Relaxed point defects in Sr7W4O19 (C2/m)

Each is one defect in a periodic cell, named by the atoms that it adds and removes. Nearby atoms may have rearranged, and its site needn't be the most stable one. Unless it was free, the lattice is the bulk crystal's, which may come from another functional.

C in place of one O atom (CO56Sr21W12, charge +4), loosely relaxed in HSE06:
90
Lattice="-1.4906 0 10.3359 6.8632 -8.3958 0.0035 6.8632 8.3958 0.0035" pbc="T T T"
O 6.894 -0.081 0.025
O 6.897 5.656 0.028
Sr 2.727 -2.783 0.802
Sr 9.581 -0.02 0.813
Sr 2.882 2.791 0.858
O 9.744 2.816 1.144
O 9.33 -2.749 1.173
O 2.479 -0.039 1.167
O 11.802 1.264 1.245
O 4.949 -4.044 1.277
O 5.086 1.395 1.3
O 5.093 4.197 1.32
O 11.818 -1.472 1.415
O 4.959 -1.33 1.421
W 6.104 -0.023 1.825
W 6.106 5.624 1.83
O 7.533 -6.7 1.902
C 6.873 -5.597 1.891
O 7.532 -4.496 1.899
O 7.66 1.427 2.114
O 7.689 4.218 2.147
W 4.719 -5.598 2.161
O 7.536 -1.315 2.325
O 7.515 6.954 2.307
W 8.712 2.799 2.829
W 8.913 -2.742 2.945
W 2.048 -0.058 2.936
O 3.24 -4.346 3.387
O 10.071 1.513 3.361
O 3.018 1.375 3.483
Sr 5.172 2.795 3.48
O 3.014 4.216 3.478
Sr 5.253 -2.698 3.566
Sr 12.128 -0.091 3.567
O 9.933 -1.472 3.684
O 3.06 -1.341 3.665
O 5.799 0.173 3.651
O 5.803 5.438 3.656
O 5.581 -5.641 3.795
O 7.601 -3.011 4.299
O 0.748 0.209 4.304
O 7.792 2.795 4.446
Sr 8.128 -5.602 4.664
Sr 8.175 0.076 4.677
Sr 8.177 5.516 4.683
Sr 4.032 -5.596 5.655
Sr 4.175 0.09 5.669
Sr 4.182 5.516 5.67
O 4.592 2.788 5.901
O 4.679 -2.942 5.996
O 11.548 0.119 6.006
O 6.55 -5.592 6.617
O 2.385 -1.463 6.646
O 9.24 -1.337 6.645
O 6.576 0.035 6.629
O 6.579 5.584 6.63
O 9.205 -4.236 6.789
Sr 7.075 -2.778 6.797
Sr 0.219 -0.025 6.79
O 2.333 1.442 6.793
O 9.23 1.356 6.836
Sr 6.937 2.797 6.849
O 9.222 4.24 6.839
W 3.393 -2.759 7.407
W 10.254 -0.049 7.409
W 3.383 2.8 7.415
O 4.728 -1.324 8.044
O 4.705 1.33 8.109
O 4.734 4.239 8.091
O 4.702 6.891 8.061
O 4.674 -6.876 8.34
W 6.114 -5.6 8.342
O 4.663 -4.333 8.34
W 6.148 -0.015 8.416
W 6.151 5.609 8.417
O 0.362 -1.404 8.926
O 7.236 -1.389 8.924
O 7.2 1.363 9.009
O 7.215 4.239 9.002
O 0.241 1.48 9.141
O 7.093 -4.282 9.153
O 2.874 -2.655 9.155
O 9.727 -0.134 9.155
O 2.876 2.816 9.177
Sr 9.403 2.782 9.169
Sr 9.508 -2.811 9.409
Sr 2.648 0.013 9.397
Sr 5.315 2.802 10.221
Sr 5.353 -2.753 10.309
Sr 5.356 8.347 10.311

C in place of one O atom (CO56Sr21W12, charge +3, atomic moments summing to 0.8 μB), loosely relaxed in HSE06:
90
Lattice="-1.4906 0 10.3359 6.8632 -8.3958 0.0035 6.8632 8.3958 0.0035" pbc="T T T"
O 6.918 -0.069 0.042
O 6.903 5.64 0.043
Sr 2.724 -2.782 0.799
Sr 9.578 -0.014 0.804
Sr 2.891 2.776 0.871
O 9.75 2.8 1.142
O 4.944 -4.057 1.245
O 9.327 -2.758 1.184
O 2.472 -0.042 1.173
O 11.801 1.247 1.253
O 5.087 1.396 1.305
O 5.09 4.184 1.334
O 11.807 -1.488 1.415
O 4.959 -1.328 1.407
W 6.109 -0.024 1.816
W 6.103 5.615 1.831
O 7.527 -6.709 1.925
C 6.871 -5.603 1.896
O 7.529 -4.503 1.926
W 4.714 -5.604 2.15
O 7.668 1.425 2.122
O 7.695 4.21 2.149
O 7.529 -1.327 2.331
O 7.495 6.963 2.307
W 8.715 2.798 2.845
W 2.032 -0.047 2.937
W 8.904 -2.753 2.952
O 3.245 -4.346 3.371
O 10.073 1.512 3.362
Sr 5.258 -2.689 3.535
O 3.004 1.379 3.493
Sr 5.166 2.784 3.498
O 3.006 4.211 3.499
O 3.044 -1.338 3.645
Sr 12.122 -0.101 3.559
O 5.802 0.17 3.646
O 9.924 -1.479 3.686
O 5.808 5.431 3.661
O 5.566 -5.639 3.785
O 7.591 -3.01 4.308
O 0.733 0.202 4.316
O 7.786 2.789 4.448
Sr 8.089 -5.599 4.716
Sr 8.173 0.058 4.691
Sr 8.197 5.534 4.714
Sr 4.107 -5.583 5.716
Sr 4.164 0.02 5.678
Sr 4.174 5.53 5.675
O 4.624 -2.714 5.888
O 4.608 2.808 5.912
O 11.534 0.032 5.97
O 6.455 -5.482 6.585
O 6.581 0.052 6.628
O 6.571 5.58 6.633
O 2.36 -1.446 6.689
O 9.224 -1.341 6.673
O 9.218 -4.231 6.805
Sr 6.976 -2.861 6.809
Sr 0.204 -0.01 6.803
O 2.339 1.448 6.786
O 9.248 1.359 6.827
O 9.207 4.258 6.788
Sr 6.955 2.79 6.857
W 3.414 -2.782 7.405
W 10.263 -0.052 7.408
W 3.393 2.796 7.417
O 4.691 -4.18 8.103
O 4.712 -1.27 8.071
O 4.728 1.359 8.117
O 4.737 4.244 8.11
O 4.7 6.881 8.078
O 4.715 -6.919 8.258
W 6.187 -5.643 8.421
W 6.155 -0.017 8.409
W 6.15 5.599 8.417
O 0.35 -1.414 8.942
O 7.231 -1.401 8.918
O 7.217 1.36 9.014
O 7.228 4.234 9.002
O 7.127 -4.284 9.2
O 2.863 -2.645 9.154
O 9.737 -0.126 9.159
O 0.323 1.414 9.168
O 2.887 2.815 9.181
Sr 9.476 2.801 9.156
Sr 9.483 -2.82 9.383
Sr 2.634 -0.008 9.364
Sr 5.327 2.797 10.227
Sr 5.342 -2.788 10.278
Sr 5.354 8.346 10.307

C in place of one O atom (CO56Sr21W12, charge +2), loosely relaxed in HSE06:
90
Lattice="-1.4906 0 10.3359 6.8632 -8.3958 0.0035 6.8632 8.3958 0.0035" pbc="T T T"
O 6.898 -0.047 0.018
O 6.903 5.642 0.019
C 7.264 -5.612 0.74
Sr 2.661 -2.804 0.832
Sr 9.522 0.006 0.834
Sr 2.967 2.804 0.946
O 9.366 -2.711 1.167
O 2.506 -0.097 1.16
O 9.328 2.797 1.158
O 4.807 -4.147 1.278
O 5.043 1.369 1.33
O 11.667 1.353 1.279
O 5.043 4.229 1.327
O 5.02 -1.367 1.396
O 11.879 -1.434 1.395
O 7.445 -6.729 1.696
O 7.445 -4.486 1.685
W 5.655 -5.596 1.892
W 6.114 0.001 1.89
W 6.115 5.597 1.889
O 7.54 -1.349 2.304
O 7.536 1.333 2.263
O 7.537 4.266 2.261
O 7.529 6.956 2.303
W 8.889 -2.738 2.926
W 2.022 -0.052 2.916
W 8.842 2.799 2.92
O 2.979 1.407 3.423
O 2.978 4.196 3.433
Sr 5.259 2.801 3.514
O 3.037 -4.252 3.575
Sr 5.155 -2.734 3.561
Sr 12.026 -0.06 3.559
O 9.902 1.458 3.581
O 5.788 -5.602 3.743
O 9.889 -1.481 3.716
O 3.017 -1.311 3.711
O 5.685 0.018 3.694
O 5.686 5.574 3.692
O 7.555 -3.057 4.249
O 0.694 0.264 4.249
O 7.627 2.8 4.441
Sr 8.127 -5.596 4.691
Sr 8.102 0.101 4.69
Sr 8.101 5.5 4.688
Sr 4.163 -5.596 5.678
Sr 4.156 0.058 5.707
Sr 4.16 5.547 5.707
O 4.605 2.794 5.909
O 4.692 -2.951 6.009
O 11.56 0.135 6.01
O 6.554 0.049 6.64
O 6.554 5.542 6.64
O 2.378 -1.501 6.66
O 9.241 -1.298 6.662
O 6.53 -5.59 6.762
O 9.227 -4.236 6.788
Sr 7.07 -2.842 6.828
Sr 0.209 0.047 6.822
O 2.357 1.446 6.776
Sr 6.971 2.8 6.837
O 9.254 1.391 6.853
O 9.254 4.201 6.859
W 3.4 -2.79 7.43
W 10.266 -0.009 7.431
W 3.399 2.799 7.437
O 4.71 -1.312 8.051
O 4.712 1.344 8.116
O 4.727 4.228 8.119
O 4.697 6.885 8.055
O 4.704 -6.915 8.368
O 4.694 -4.3 8.385
W 6.138 0.001 8.435
W 6.141 5.593 8.436
W 6.175 -5.599 8.556
O 0.359 -1.417 8.919
O 7.226 -1.38 8.929
O 0.389 1.41 9.048
O 7.227 1.365 8.994
O 7.234 4.233 8.998
O 7.25 -4.214 9.059
O 2.854 -2.668 9.171
O 9.717 -0.124 9.173
O 2.887 2.796 9.191
Sr 9.421 2.795 9.255
Sr 9.523 -2.79 9.451
Sr 2.658 -0.003 9.45
Sr 5.351 -2.697 10.291
Sr 5.397 2.799 10.33
Sr 5.351 8.292 10.289

C in place of one O atom (CO56Sr21W12, charge +1, atomic moments summing to 0.6 μB), relaxed in HSE06:
90
Lattice="-1.4906 0 10.3359 6.8632 -8.3958 0.0035 6.8632 8.3958 0.0035" pbc="T T T"
Sr 6.853 2.801 0.021
Sr 6.899 -2.676 0.077
Sr 2.72 -2.78 0.888
Sr 9.597 -0.044 0.917
Sr 2.806 2.846 1.001
O 9.334 -2.826 1.162
O 2.477 -0.133 1.152
O 9.297 2.712 1.168
O 4.884 -4.247 1.31
O 11.809 -1.472 1.308
O 4.95 1.328 1.348
O 5.052 -1.405 1.428
O 11.832 1.403 1.367
O 5.03 4.19 1.36
W 6.027 -5.577 1.823
W 6.097 0.014 1.924
W 6.087 5.6 1.856
O 7.584 -6.763 1.962
O 7.353 -4.083 2.225
O 7.626 -1.176 2.227
O 7.607 4.379 2.221
O 7.369 1.493 2.295
O 7.385 7.06 2.276
W 8.806 -2.801 2.928
W 1.946 0.019 2.896
W 8.815 2.798 2.934
Sr 5.208 -2.842 3.532
Sr 12.053 -0.005 3.475
O 2.992 1.39 3.484
Sr 5.244 2.814 3.507
O 2.939 4.208 3.541
O 3.029 -4.262 3.58
O 9.892 -1.487 3.583
O 2.936 -1.313 3.627
O 9.817 1.426 3.577
O 5.699 -5.637 3.658
O 5.686 -0.035 3.717
O 5.674 5.533 3.661
O 0.684 0.209 4.336
O 7.586 -2.715 4.426
O 7.611 2.907 4.451
Sr 8.054 5.54 4.596
Sr 8.039 -5.598 4.692
Sr 8.121 -0.046 4.709
Sr 4.149 -5.562 5.621
Sr 4.129 0.134 5.628
Sr 4.136 5.638 5.64
O 11.513 -0.153 5.868
O 4.636 2.703 5.901
O 4.633 -3.025 6.05
O 6.419 -5.34 6.618
O 2.36 -1.423 6.636
O 6.551 0.039 6.666
O 2.296 1.521 6.722
O 6.584 5.592 6.651
O 9.305 -4.188 6.812
O 9.217 -1.3 6.779
Sr 0.155 -0.079 6.762
O 9.351 1.387 6.79
Sr 7.006 2.829 6.832
Sr 7.051 -2.793 6.857
O 2.455 -4.21 6.992
W 3.348 -2.685 7.416
W 10.342 -0.004 7.398
W 3.42 2.799 7.41
O 5.094 -7.206 7.987
O 4.856 -1.526 8.065
O 4.581 1.147 8.072
O 4.892 4.061 8.076
O 4.61 6.74 8.094
W 6.414 -5.749 8.467
W 6.126 0.002 8.46
W 6.14 5.576 8.455
O 4.651 -4.681 8.932
O 0.313 -1.402 8.932
O 7.323 -4.256 8.985
O 7.278 -1.31 9.035
O 7.155 1.422 8.958
O 0.644 1.367 9.064
O 7.282 4.273 9.07
O 2.885 -2.597 9.176
O 9.852 0.116 9.172
O 2.953 2.841 9.182
Sr 9.526 -2.813 9.426
Sr 2.704 0.023 9.536
Sr 9.281 2.734 9.46
C 5.15 -5.427 10.008
O 5.341 0.005 10.332
O 5.362 5.599 10.336
Sr 5.365 8.361 10.328

C in place of one O atom (CO56Sr21W12), loosely relaxed in HSE06:
90
Lattice="-1.4906 0 10.3359 6.8632 -8.3958 0.0035 6.8632 8.3958 0.0035" pbc="T T T"
Sr 6.857 2.798 0.019
Sr 6.918 -2.732 0.073
Sr 2.735 -2.798 0.884
Sr 9.615 -0.043 0.937
Sr 2.808 2.874 0.979
O 9.325 -2.854 1.166
O 2.486 -0.174 1.155
O 9.293 2.709 1.175
O 4.874 -4.252 1.288
O 11.803 -1.488 1.288
O 4.938 1.315 1.339
O 5.06 -1.421 1.441
O 11.791 1.363 1.406
O 5.043 4.178 1.361
W 6.034 -5.593 1.735
O 7.606 -6.755 1.932
W 6.092 0.005 1.922
W 6.089 5.602 1.855
O 7.638 -1.15 2.22
O 7.625 4.404 2.216
O 7.324 -4.028 2.314
O 7.345 1.521 2.297
O 7.36 7.084 2.276
W 8.791 -2.807 2.937
W 1.947 0.019 2.89
W 8.806 2.803 2.94
Sr 5.246 -2.909 3.523
Sr 12.059 0.026 3.468
O 2.986 1.396 3.475
Sr 5.239 2.805 3.506
O 5.704 -5.655 3.63
O 3.026 -4.259 3.583
O 9.895 -1.475 3.552
O 2.928 -1.313 3.635
O 9.788 1.425 3.593
O 2.929 4.212 3.57
O 5.686 -0.026 3.718
O 5.677 5.522 3.656
O 0.69 0.215 4.338
O 7.605 -2.637 4.466
O 7.596 2.93 4.455
Sr 8.056 5.536 4.609
Sr 7.991 -5.6 4.681
Sr 8.127 -0.068 4.728
Sr 4.176 -5.559 5.605
Sr 4.131 0.113 5.63
Sr 4.13 5.652 5.62
O 11.51 -0.212 5.84
O 4.643 2.669 5.9
O 4.634 -3.017 6.05
O 6.402 -5.328 6.644
O 6.585 5.593 6.648
O 2.371 -1.434 6.653
O 6.551 0.036 6.677
O 2.291 1.499 6.745
O 9.23 -1.313 6.798
Sr 0.139 -0.04 6.768
O 9.356 1.38 6.76
Sr 7.012 2.823 6.838
O 2.459 4.192 6.781
Sr 7.055 -2.796 6.86
O 2.451 -4.212 6.987
W 3.355 -2.702 7.434
W 10.365 0.006 7.387
W 3.423 2.788 7.402
O 5.079 -7.233 7.93
O 4.868 -1.532 8.075
O 4.58 1.138 8.079
O 4.903 4.047 8.068
O 4.613 6.726 8.102
W 6.375 -5.689 8.524
W 6.129 -0.001 8.474
W 6.148 5.576 8.452
O 4.639 -4.629 8.88
O 7.382 -4.218 8.938
O 0.315 -1.393 8.919
O 7.16 1.423 8.961
O 7.284 -1.308 9.053
O 7.295 4.274 9.066
O 2.874 -2.576 9.186
O 9.855 0.116 9.162
O 0.576 1.4 9.151
O 2.958 2.839 9.177
Sr 9.523 -2.792 9.41
Sr 2.679 0.037 9.53
Sr 9.34 2.701 9.461
C 5.145 -5.42 10.05
O 5.338 0.012 10.335
Sr 12.209 -0.002 10.311
O 5.373 5.589 10.333

C in place of one O atom (CO56Sr21W12, charge -1, atomic moments summing to 0.6 μB), loosely relaxed in HSE06:
90
Lattice="-1.4906 0 10.3359 6.8632 -8.3958 0.0035 6.8632 8.3958 0.0035" pbc="T T T"
C 6.862 -5.596 0.009
Sr 0.05 -0.005 0.023
O 6.867 0.053 0.01
Sr 6.864 2.796 0.01
O 6.854 5.542 0.007
Sr 2.744 -2.83 0.931
Sr 9.568 -0.034 0.911
Sr 2.776 2.797 0.93
O 9.358 -2.691 1.141
O 2.413 0.17 1.175
O 9.302 2.862 1.178
O 4.925 -1.285 1.277
O 11.736 1.49 1.318
O 4.93 4.288 1.329
O 4.931 -4.149 1.443
O 11.933 -1.376 1.386
O 5.049 1.439 1.394
W 6.014 -5.585 1.836
W 6.09 0.002 1.872
W 6.1 5.591 1.886
O 7.626 -4.348 2.177
O 7.365 -1.475 2.215
O 7.639 6.785 2.181
O 7.624 1.199 2.253
O 7.355 4.097 2.28
O 7.26 -7.136 2.42
W 8.814 -2.816 2.895
W 1.911 0.019 2.947
W 8.812 2.787 2.952
Sr 5.226 -2.8 3.511
O 9.805 -1.406 3.528
O 3.029 -1.309 3.537
Sr 12.095 0.018 3.526
Sr 5.223 2.822 3.513
O 2.915 1.391 3.604
O 9.914 1.488 3.613
O 9.78 4.19 3.576
O 3.037 4.28 3.565
O 5.73 -5.39 3.735
O 5.684 0.04 3.674
O 5.696 5.663 3.689
O 7.615 -2.816 4.418
O 7.585 2.707 4.445
O 0.743 -0.203 4.474
Sr 8.023 -5.547 4.685
Sr 8.11 0.012 4.695
Sr 8.113 5.652 4.714
Sr 4.122 -0.061 5.642
Sr 4.216 -5.651 5.67
Sr 4.128 5.583 5.66
O 4.628 -2.598 5.879
O 11.485 0.016 5.939
O 4.652 2.892 5.91
O 6.508 -5.804 6.621
O 9.185 -4.29 6.746
O 6.544 -0.071 6.666
O 6.552 5.543 6.683
O 2.459 -4.195 6.75
Sr 7.006 -2.817 6.833
O 2.339 -1.495 6.814
O 9.297 -1.395 6.831
Sr 0.146 -0.003 6.843
O 9.199 1.314 6.788
O 2.457 1.403 6.779
Sr 7.015 2.774 6.842
W 3.46 -2.82 7.406
W 3.424 2.807 7.403
W 10.29 0.016 7.463
O 4.976 -4.061 7.934
O 4.885 1.498 8.069
O 4.607 4.398 8.105
O 4.879 7.074 8.137
O 4.606 -6.844 8.176
O 4.593 -1.189 8.171
W 6.222 -5.612 8.519
W 6.135 0.001 8.469
W 6.146 5.594 8.485
O 0.437 1.344 8.909
O 7.366 -4.293 9.039
O 7.161 -1.429 8.975
O 7.306 1.303 9.026
O 7.186 4.154 8.966
O 0.453 -1.521 9.079
O 2.961 -2.973 9.178
O 9.743 -0.113 9.216
O 2.936 2.725 9.177
Sr 9.53 -2.764 9.448
Sr 2.629 0.028 9.425
Sr 9.458 2.8 9.428
Sr 5.321 -2.795 10.328

C in place of one O atom (CO56Sr21W12, charge -2), relaxed in HSE06:
90
Lattice="-1.4906 0 10.3359 6.8632 -8.3958 0.0035 6.8632 8.3958 0.0035" pbc="T T T"
Sr 6.864 -8.389 0.005
C 6.865 -5.595 0.005
Sr 6.863 -2.805 0.005
O 6.863 0.044 0.004
Sr 6.864 2.797 0.005
O 6.863 5.546 0.004
Sr 2.715 -2.793 0.935
Sr 9.578 -0.009 0.938
Sr 2.736 2.799 0.921
O 9.346 -2.822 1.153
O 2.487 0.023 1.151
O 9.328 2.798 1.186
O 4.999 -1.362 1.33
O 11.865 -1.437 1.333
O 4.983 4.224 1.35
O 4.89 -4.2 1.392
O 4.987 1.372 1.35
O 11.751 1.402 1.392
W 6.031 -5.598 1.751
W 6.095 0 1.877
W 6.095 5.594 1.876
O 7.517 -1.324 2.195
O 7.496 1.352 2.245
O 7.492 4.239 2.243
O 7.518 6.917 2.193
O 7.456 -7.016 2.329
O 7.46 -4.184 2.333
W 8.807 -2.822 2.919
W 1.943 0.023 2.915
W 8.816 2.798 2.956
Sr 5.252 -2.869 3.498
O 3.001 -1.357 3.523
O 9.868 -1.442 3.524
Sr 12.116 0.073 3.501
Sr 5.219 2.798 3.507
O 2.973 -4.241 3.606
O 2.994 1.352 3.587
O 9.839 1.444 3.611
O 2.995 4.245 3.588
O 5.701 -5.598 3.726
O 5.689 -0.001 3.678
O 5.692 5.594 3.678
O 7.568 2.799 4.436
O 7.625 -2.676 4.463
O 0.76 -0.12 4.458
Sr 7.996 -5.598 4.657
Sr 8.116 -0.051 4.703
Sr 8.114 5.647 4.704
Sr 4.123 -0.051 5.643
Sr 4.125 5.647 5.642
Sr 4.241 -5.598 5.688
O 4.613 -2.679 5.883
O 11.478 -0.117 5.887
O 4.669 2.798 5.909
O 6.534 -5.599 6.619
O 9.263 -4.243 6.738
O 6.548 -0.003 6.668
O 2.399 1.443 6.735
O 6.546 5.594 6.668
Sr 6.986 -2.868 6.847
O 2.369 -1.445 6.819
O 9.238 -1.358 6.823
Sr 0.122 0.069 6.845
O 9.242 1.351 6.759
Sr 7.018 2.797 6.839
O 9.243 4.242 6.76
W 3.431 -2.822 7.427
W 10.295 0.023 7.431
W 3.421 2.798 7.389
O 4.776 -7.012 8.019
O 4.78 -4.18 8.016
O 4.717 -1.321 8.149
O 4.745 1.355 8.1
O 4.741 4.243 8.101
O 4.724 6.922 8.151
W 6.142 0.001 8.47
W 6.143 5.594 8.471
W 6.208 -5.597 8.593
O 7.35 -4.201 8.953
O 0.375 -1.439 9.015
O 7.236 -1.364 9.015
O 0.485 1.4 8.951
O 7.252 1.37 8.996
O 7.252 4.221 8.995
O 2.89 -2.822 9.192
O 9.75 0.018 9.195
O 2.91 2.795 9.159
Sr 9.524 -2.79 9.411
Sr 2.66 -0.007 9.408
Sr 9.503 2.798 9.424
